Relaxed structures from a DFT study of atomic Cl adsorbed on hydroxylated tetragonal SrTiO3(001), SrO-ended, with 3.3 OH that bridge two Sr and 3.3 lattice OH per nm²

They can include metastable forms and reference structures, such as a clean host or a free molecule. Learned potentials proposed many of the starting structures, and made any amorphous part.

A slab (ClH16O64Sr24Ti16, net moment 1 μB), relaxed in r2SCAN+rVV10 with the first 52 atoms held:
121
Lattice="11.0046 0 0 0 11.0046 0 0 0 30" pbc="T T F"
H 7.202 3.811 5.001
H 1.052 4.454 5.002
H 1.699 9.312 5
H 6.559 9.95 5.001
O 7.132 3.881 5.954
O 1.125 4.382 5.954
O 1.627 9.383 5.953
O 6.628 9.88 5.954
H 8.071 2.937 6.75
H 2.567 8.441 6.75
H 5.689 10.823 6.749
H 0.185 5.322 6.752
O 5.189 0.32 7.47
O 8.568 2.433 7.471
O 10.689 5.822 7.472
O 3.065 7.939 7.47
Sr 2.659 0.046 7.571
O 10.838 0.168 7.592
O 2.918 2.586 7.591
Sr 0.096 2.71 7.569
Sr 5.461 2.849 7.569
Sr 2.797 5.41 7.571
Sr 8.16 5.549 7.572
O 5.336 5.67 7.591
O 8.421 8.091 7.593
Sr 5.598 8.211 7.57
Sr 10.963 8.352 7.569
Sr 8.299 10.91 7.571
O 6.912 4.096 9.231
O 1.341 4.164 9.23
O 1.41 9.598 9.231
O 6.843 9.667 9.232
Ti 10.989 0.018 9.427
O 6.875 1.38 9.446
Ti 2.769 2.735 9.428
O 9.629 4.127 9.438
Ti 5.487 5.519 9.428
O 1.373 6.882 9.445
Ti 8.273 8.237 9.431
O 4.128 9.629 9.438
Ti 5.491 0.014 9.511
O 1.373 1.379 9.488
Ti 8.268 2.739 9.513
O 4.128 4.127 9.488
Ti 10.993 5.516 9.513
O 6.875 6.882 9.488
Ti 2.765 8.243 9.513
O 9.63 9.63 9.49
O 4.135 1.363 9.721
O 9.615 1.387 9.721
O 4.112 6.889 9.72
O 9.636 6.866 9.723
Sr 2.753 0.029 11.418
Sr 0.042 2.738 11.436
Sr 5.474 2.811 11.443
O 2.595 2.901 11.432
O 8.127 2.907 11.422
O 0.126 5.333 11.41
Sr 2.789 5.448 11.435
O 5.651 5.357 11.433
Sr 8.196 5.534 11.442
Sr 5.542 8.214 11.445
Sr 10.968 8.262 11.432
O 2.639 8.434 11.429
O 8.127 8.448 11.448
O 0.153 10.847 11.449
O 5.609 10.816 11.44
Sr 8.247 10.966 11.441
O 4.066 1.296 13.155
O 9.575 1.314 13.175
O 4.047 6.837 13.162
O 9.597 6.84 13.17
O 6.811 1.454 13.314
Ti 0.014 5.519 13.326
O 1.294 6.909 13.294
O 6.831 6.937 13.339
Ti 0.039 10.99 13.313
Ti 5.561 0.059 13.4
O 1.304 1.441 13.373
Ti 2.802 2.737 13.438
Ti 8.307 2.749 13.357
O 4.184 4.086 13.378
O 9.675 4.067 13.38
Ti 2.786 8.256 13.372
Ti 5.497 5.553 13.452
Ti 8.247 8.243 13.465
O 9.707 9.615 13.5
O 6.961 4.145 13.64
O 1.392 4.211 13.612
O 4.159 9.539 13.59
O 1.432 9.667 13.553
O 6.906 9.738 13.664
Sr 10.995 8.204 15.216
Sr 2.777 0.07 15.324
O 0.163 0.359 15.328
O 2.923 2.616 15.272
Sr 0.138 2.827 15.336
Sr 5.508 2.898 15.321
Sr 2.83 5.398 15.31
Sr 8.153 5.566 15.32
O 5.346 5.715 15.286
O 8.351 8.047 15.28
O 5.305 0.421 15.35
O 8.569 2.426 15.375
O 10.684 5.728 15.367
O 2.556 7.861 15.356
Sr 8.496 10.886 15.446
Sr 5.623 8.35 15.477
H 8.092 2.936 16.107
H 0.223 5.328 16.128
H 2.973 8.44 16.098
H 5.797 10.928 16.098
O 7.184 3.895 16.92
O 1.184 4.474 16.95
O 3.758 9.392 16.899
O 6.763 10.087 16.911
Cl 10.64 10.044 17.414
H 3.584 9.315 17.839
H 6.531 10.127 17.839
H 7.258 3.794 17.87
H 1.104 4.547 17.902

A slab (ClH16O64Sr24Ti16, net moment 1 μB), relaxed in r2SCAN+rVV10 with the first 52 atoms held:
121
Lattice="11.0046 0 0 0 11.0046 0 0 0 30" pbc="T T F"
H 7.202 3.811 5.001
H 1.052 4.454 5.002
H 1.699 9.312 5
H 6.559 9.95 5.001
O 7.132 3.881 5.954
O 1.125 4.382 5.954
O 1.627 9.383 5.953
O 6.628 9.88 5.954
H 8.071 2.937 6.75
H 2.567 8.441 6.75
H 5.689 10.823 6.749
H 0.185 5.322 6.752
O 5.189 0.32 7.47
O 8.568 2.433 7.471
O 10.689 5.822 7.472
O 3.065 7.939 7.47
Sr 2.659 0.046 7.571
O 10.838 0.168 7.592
O 2.918 2.586 7.591
Sr 0.096 2.71 7.569
Sr 5.461 2.849 7.569
Sr 2.797 5.41 7.571
Sr 8.16 5.549 7.572
O 5.336 5.67 7.591
O 8.421 8.091 7.593
Sr 5.598 8.211 7.57
Sr 10.963 8.352 7.569
Sr 8.299 10.91 7.571
O 6.912 4.096 9.231
O 1.341 4.164 9.23
O 1.41 9.598 9.231
O 6.843 9.667 9.232
Ti 10.989 0.018 9.427
O 6.875 1.38 9.446
Ti 2.769 2.735 9.428
O 9.629 4.127 9.438
Ti 5.487 5.519 9.428
O 1.373 6.882 9.445
Ti 8.273 8.237 9.431
O 4.128 9.629 9.438
Ti 5.491 0.014 9.511
O 1.373 1.379 9.488
Ti 8.268 2.739 9.513
O 4.128 4.127 9.488
Ti 10.993 5.516 9.513
O 6.875 6.882 9.488
Ti 2.765 8.243 9.513
O 9.63 9.63 9.49
O 4.135 1.363 9.721
O 9.615 1.387 9.721
O 4.112 6.889 9.72
O 9.636 6.866 9.723
Sr 2.703 0.029 11.437
Sr 0.043 2.727 11.432
Sr 5.468 2.762 11.431
O 2.618 2.938 11.436
O 8.091 2.9 11.426
O 0.147 5.363 11.423
Sr 2.738 5.471 11.441
Sr 8.245 5.536 11.438
Sr 5.54 8.27 11.435
Sr 10.972 8.3 11.434
O 2.602 8.387 11.421
O 8.065 8.376 11.439
O 0.176 10.84 11.418
O 5.659 10.877 11.425
Sr 8.276 10.953 11.434
O 5.692 5.335 11.466
O 4.133 1.37 13.141
O 9.616 1.362 13.115
O 4.138 6.87 13.129
O 9.626 6.858 13.136
O 1.375 1.387 13.341
Ti 5.491 5.546 13.326
O 9.649 9.617 13.336
Ti 5.478 0.022 13.365
Ti 10.967 0.036 13.402
O 6.866 1.389 13.448
Ti 2.742 2.74 13.441
Ti 8.254 2.767 13.373
O 4.157 4.137 13.411
O 9.669 4.101 13.367
Ti 10.96 5.522 13.365
O 1.372 6.881 13.419
Ti 2.751 8.254 13.359
O 4.139 9.619 13.363
O 6.842 6.871 13.518
Ti 8.271 8.258 13.463
O 6.951 4.116 13.642
O 1.356 4.174 13.629
O 1.432 9.595 13.611
O 6.862 9.68 13.617
Sr 2.612 0.045 15.31
O 10.876 0.156 15.25
O 8.636 2.45 15.347
O 2.879 2.578 15.27
Sr 0.104 2.708 15.3
Sr 5.431 2.809 15.302
O 5.159 5.394 15.311
O 8.477 8.154 15.268
Sr 10.969 8.365 15.3
Sr 8.339 10.944 15.292
O 5.122 0.243 15.374
Sr 2.712 5.42 15.36
O 10.657 5.817 15.385
O 3.071 7.956 15.358
Sr 5.598 8.326 15.375
Sr 8.078 5.576 15.457
H 8.107 2.873 16.118
H 0.123 5.31 16.126
H 2.573 8.444 16.099
H 5.69 10.866 16.133
O 7.127 3.649 16.86
O 1.04 4.369 16.928
O 1.644 9.346 16.908
O 6.714 10.084 16.882
Cl 6.123 6.571 17.534
H 7.05 3.895 17.783
H 6.664 9.853 17.81
H 0.987 4.425 17.883
H 1.752 9.249 17.855

A slab (ClH16O64Sr24Ti16, net moment 1 μB), relaxed in r2SCAN+rVV10 with the first 52 atoms held:
121
Lattice="11.0046 0 0 0 11.0046 0 0 0 30" pbc="T T F"
H 7.202 3.811 5.001
H 1.052 4.454 5.002
H 1.699 9.312 5
H 6.559 9.95 5.001
O 7.132 3.881 5.954
O 1.125 4.382 5.954
O 1.627 9.383 5.953
O 6.628 9.88 5.954
H 8.071 2.937 6.75
H 2.567 8.441 6.75
H 5.689 10.823 6.749
H 0.185 5.322 6.752
O 5.189 0.32 7.47
O 8.568 2.433 7.471
O 10.689 5.822 7.472
O 3.065 7.939 7.47
Sr 2.659 0.046 7.571
O 10.838 0.168 7.592
O 2.918 2.586 7.591
Sr 0.096 2.71 7.569
Sr 5.461 2.849 7.569
Sr 2.797 5.41 7.571
Sr 8.16 5.549 7.572
O 5.336 5.67 7.591
O 8.421 8.091 7.593
Sr 5.598 8.211 7.57
Sr 10.963 8.352 7.569
Sr 8.299 10.91 7.571
O 6.912 4.096 9.231
O 1.341 4.164 9.23
O 1.41 9.598 9.231
O 6.843 9.667 9.232
Ti 10.989 0.018 9.427
O 6.875 1.38 9.446
Ti 2.769 2.735 9.428
O 9.629 4.127 9.438
Ti 5.487 5.519 9.428
O 1.373 6.882 9.445
Ti 8.273 8.237 9.431
O 4.128 9.629 9.438
Ti 5.491 0.014 9.511
O 1.373 1.379 9.488
Ti 8.268 2.739 9.513
O 4.128 4.127 9.488
Ti 10.993 5.516 9.513
O 6.875 6.882 9.488
Ti 2.765 8.243 9.513
O 9.63 9.63 9.49
O 4.135 1.363 9.721
O 9.615 1.387 9.721
O 4.112 6.889 9.72
O 9.636 6.866 9.723
Sr 2.753 0.036 11.423
Sr 0.051 2.737 11.438
Sr 5.468 2.813 11.445
O 2.606 2.909 11.427
O 8.132 2.897 11.429
O 0.13 5.33 11.41
Sr 2.789 5.443 11.434
O 5.649 5.358 11.433
Sr 8.194 5.536 11.434
Sr 5.548 8.212 11.446
Sr 10.969 8.263 11.425
O 8.107 8.43 11.435
O 2.624 8.45 11.436
O 0.156 10.85 11.448
O 5.609 10.818 11.439
Sr 8.261 10.961 11.447
O 4.095 1.313 13.15
O 9.605 1.33 13.219
O 9.592 6.831 13.156
O 4.051 6.852 13.152
O 6.846 1.418 13.333
Ti 0.016 5.525 13.33
O 1.288 6.922 13.289
Ti 0.056 10.991 13.318
Ti 5.547 0.05 13.387
O 1.334 1.429 13.352
Ti 2.791 2.724 13.44
Ti 8.296 2.769 13.361
O 4.172 4.095 13.383
O 9.665 4.08 13.387
O 6.841 6.917 13.354
Ti 2.792 8.246 13.38
Ti 8.265 8.244 13.445
O 9.684 9.602 13.411
Ti 5.489 5.551 13.455
O 6.945 4.13 13.635
O 1.383 4.205 13.618
O 4.141 9.556 13.591
O 1.415 9.688 13.621
O 6.881 9.706 13.639
Sr 10.993 8.246 15.222
O 10.852 0.304 15.335
O 2.924 2.596 15.275
Sr 0.124 2.775 15.316
Sr 5.498 2.896 15.324
Sr 2.814 5.381 15.327
Sr 8.168 5.571 15.301
O 5.333 5.71 15.284
O 2.569 7.847 15.344
O 8.387 8.075 15.276
Sr 8.38 10.932 15.342
Sr 2.795 0.041 15.375
O 5.318 0.411 15.357
O 8.543 2.466 15.379
O 10.694 5.761 15.363
Sr 5.663 8.325 15.475
H 8.067 2.975 16.114
H 0.209 5.319 16.116
H 3.025 8.414 16.075
H 5.804 10.911 16.101
O 7.164 3.929 16.92
O 1.143 4.425 16.932
O 3.873 9.307 16.887
O 6.804 10.089 16.932
Cl 0.625 10.137 17.354
H 3.521 9.281 17.779
H 6.443 10.088 17.819
H 7.24 3.835 17.87
H 1.062 4.49 17.884

A slab (ClH16O64Sr24Ti16, net moment 1 μB), relaxed in r2SCAN+rVV10 with the first 52 atoms held:
121
Lattice="11.0046 0 0 0 11.0046 0 0 0 30" pbc="T T F"
H 7.202 3.811 5.001
H 1.052 4.454 5.002
H 1.699 9.312 5
H 6.559 9.95 5.001
O 7.132 3.881 5.954
O 1.125 4.382 5.954
O 1.627 9.383 5.953
O 6.628 9.88 5.954
H 8.071 2.937 6.75
H 2.567 8.441 6.75
H 5.689 10.823 6.749
H 0.185 5.322 6.752
O 5.189 0.32 7.47
O 8.568 2.433 7.471
O 10.689 5.822 7.472
O 3.065 7.939 7.47
Sr 2.659 0.046 7.571
O 10.838 0.168 7.592
O 2.918 2.586 7.591
Sr 0.096 2.71 7.569
Sr 5.461 2.849 7.569
Sr 2.797 5.41 7.571
Sr 8.16 5.549 7.572
O 5.336 5.67 7.591
O 8.421 8.091 7.593
Sr 5.598 8.211 7.57
Sr 10.963 8.352 7.569
Sr 8.299 10.91 7.571
O 6.912 4.096 9.231
O 1.341 4.164 9.23
O 1.41 9.598 9.231
O 6.843 9.667 9.232
Ti 10.989 0.018 9.427
O 6.875 1.38 9.446
Ti 2.769 2.735 9.428
O 9.629 4.127 9.438
Ti 5.487 5.519 9.428
O 1.373 6.882 9.445
Ti 8.273 8.237 9.431
O 4.128 9.629 9.438
Ti 5.491 0.014 9.511
O 1.373 1.379 9.488
Ti 8.268 2.739 9.513
O 4.128 4.127 9.488
Ti 10.993 5.516 9.513
O 6.875 6.882 9.488
Ti 2.765 8.243 9.513
O 9.63 9.63 9.49
O 4.135 1.363 9.721
O 9.615 1.387 9.721
O 4.112 6.889 9.72
O 9.636 6.866 9.723
Sr 2.723 0.025 11.447
Sr 8.254 0.01 11.441
Sr 0.006 2.75 11.437
Sr 5.512 2.793 11.443
O 2.576 2.896 11.426
O 8.118 2.896 11.383
O 0.161 5.365 11.419
O 5.648 5.381 11.429
Sr 2.787 5.462 11.449
Sr 8.214 5.493 11.444
Sr 5.52 8.213 11.448
Sr 10.988 8.273 11.439
O 2.618 8.402 11.431
O 8.094 8.422 11.426
O 0.175 10.848 11.425
O 5.644 10.839 11.42
O 4.12 1.349 13.13
O 9.63 1.386 13.089
O 4.118 6.865 13.213
O 9.619 6.856 13.15
O 4.14 4.116 13.345
O 9.663 9.617 13.284
Ti 5.482 0.01 13.353
O 1.355 1.384 13.409
O 6.853 1.386 13.394
Ti 2.769 2.745 13.447
O 9.667 4.136 13.397
Ti 5.503 5.486 13.445
Ti 10.994 5.533 13.351
O 1.371 6.902 13.367
O 6.872 6.911 13.388
Ti 2.747 8.247 13.367
Ti 8.25 8.287 13.449
O 4.148 9.596 13.398
Ti 10.947 0.062 13.462
Ti 8.269 2.733 13.465
O 6.92 4.132 13.543
O 1.366 4.174 13.64
O 6.875 9.687 13.643
O 1.432 9.619 13.661
Sr 8.25 5.605 15.227
Sr 2.686 0.067 15.315
O 10.715 0.152 15.276
O 5.185 0.258 15.328
O 2.955 2.595 15.266
O 8.472 2.564 15.274
Sr 0.034 2.764 15.323
Sr 5.52 2.767 15.347
Sr 2.82 5.383 15.326
O 5.427 5.553 15.316
Sr 5.54 8.154 15.28
O 8.476 8.161 15.265
Sr 10.985 8.39 15.328
O 10.749 5.855 15.364
O 3.022 7.918 15.403
Sr 8.118 0.01 15.532
H 0.222 5.336 16.099
H 2.559 8.452 16.127
H 5.608 10.7 16.077
H 8.459 3.379 16.638
O 1.142 4.4 16.88
O 1.646 9.437 16.899
O 6.393 9.698 16.899
O 8.546 4.15 17.283
Cl 6.644 1.757 17.82
H 0.961 4.45 17.82
H 6.335 10.105 17.767
H 1.719 9.399 17.855
H 8.038 3.827 18.039

A slab (H16O64Sr24Ti16), relaxed in r2SCAN+rVV10 with the first 52 atoms held:
120
Lattice="11.0046 0 0 0 11.0046 0 0 0 30" pbc="T T F"
H 7.202 3.811 5.001
H 1.052 4.454 5.002
H 1.699 9.312 5
H 6.559 9.95 5.001
O 7.132 3.881 5.954
O 1.125 4.382 5.954
O 1.627 9.383 5.953
O 6.628 9.88 5.954
H 8.071 2.937 6.75
H 2.567 8.441 6.75
H 5.689 10.823 6.749
H 0.185 5.322 6.752
O 5.189 0.32 7.47
O 8.568 2.433 7.471
O 10.689 5.822 7.472
O 3.065 7.939 7.47
Sr 2.659 0.046 7.571
O 10.838 0.168 7.592
O 2.918 2.586 7.591
Sr 0.096 2.71 7.569
Sr 5.461 2.849 7.569
Sr 2.797 5.41 7.571
Sr 8.16 5.549 7.572
O 5.336 5.67 7.591
O 8.421 8.091 7.593
Sr 5.598 8.211 7.57
Sr 10.963 8.352 7.569
Sr 8.299 10.91 7.571
O 6.912 4.096 9.231
O 1.341 4.164 9.23
O 1.41 9.598 9.231
O 6.843 9.667 9.232
Ti 10.989 0.018 9.427
O 6.875 1.38 9.446
Ti 2.769 2.735 9.428
O 9.629 4.127 9.438
Ti 5.487 5.519 9.428
O 1.373 6.882 9.445
Ti 8.273 8.237 9.431
O 4.128 9.629 9.438
Ti 5.491 0.014 9.511
O 1.373 1.379 9.488
Ti 8.268 2.739 9.513
O 4.128 4.127 9.488
Ti 10.993 5.516 9.513
O 6.875 6.882 9.488
Ti 2.765 8.243 9.513
O 9.63 9.63 9.49
O 4.135 1.363 9.721
O 9.615 1.387 9.721
O 4.112 6.889 9.72
O 9.636 6.866 9.723
Sr 2.699 0.039 11.419
Sr 0.049 2.701 11.435
Sr 5.468 2.816 11.442
O 2.605 2.909 11.434
O 8.128 2.916 11.433
O 0.127 5.317 11.416
Sr 2.789 5.448 11.43
O 5.648 5.362 11.44
Sr 8.193 5.544 11.432
Sr 5.542 8.207 11.441
Sr 10.973 8.312 11.424
O 2.653 8.431 11.428
O 8.092 8.416 11.435
O 5.617 10.813 11.442
O 0.139 10.877 11.432
Sr 8.303 10.956 11.441
O 4.088 1.301 13.154
O 9.6 1.355 13.216
O 9.609 6.845 13.158
O 4.057 6.854 13.169
O 6.849 1.416 13.324
Ti 0.004 5.516 13.321
O 1.31 6.905 13.295
Ti 0.03 0.011 13.435
Ti 5.547 0.05 13.359
O 1.34 1.424 13.375
Ti 2.789 2.743 13.435
Ti 8.287 2.767 13.351
O 4.165 4.097 13.382
O 9.653 4.094 13.419
O 6.844 6.911 13.376
Ti 2.771 8.255 13.354
Ti 8.253 8.25 13.437
O 9.658 9.608 13.371
Ti 5.478 5.559 13.467
O 1.434 9.65 13.522
O 1.368 4.185 13.629
O 4.149 9.553 13.605
O 6.874 9.697 13.646
O 6.938 4.127 13.654
Sr 10.984 8.281 15.144
Sr 2.816 0.068 15.264
O 10.964 0.054 15.326
O 2.936 2.598 15.276
Sr 0.108 2.683 15.283
Sr 5.5 2.91 15.333
Sr 2.768 5.383 15.319
Sr 8.182 5.582 15.291
O 5.304 5.713 15.298
O 8.412 8.094 15.274
Sr 8.38 10.919 15.306
O 5.34 0.425 15.359
O 8.549 2.431 15.399
O 10.712 5.804 15.371
O 2.53 7.865 15.384
Sr 5.612 8.339 15.454
H 8.087 2.957 16.123
H 0.183 5.296 16.102
H 2.948 8.43 16.113
H 5.798 10.918 16.095
O 7.18 3.949 16.927
O 1.087 4.335 16.921
O 3.742 9.451 16.91
O 6.826 10.025 16.946
H 6.51 10.119 17.845
H 7.251 3.868 17.879
H 0.997 4.413 17.871
H 3.744 9.38 17.866
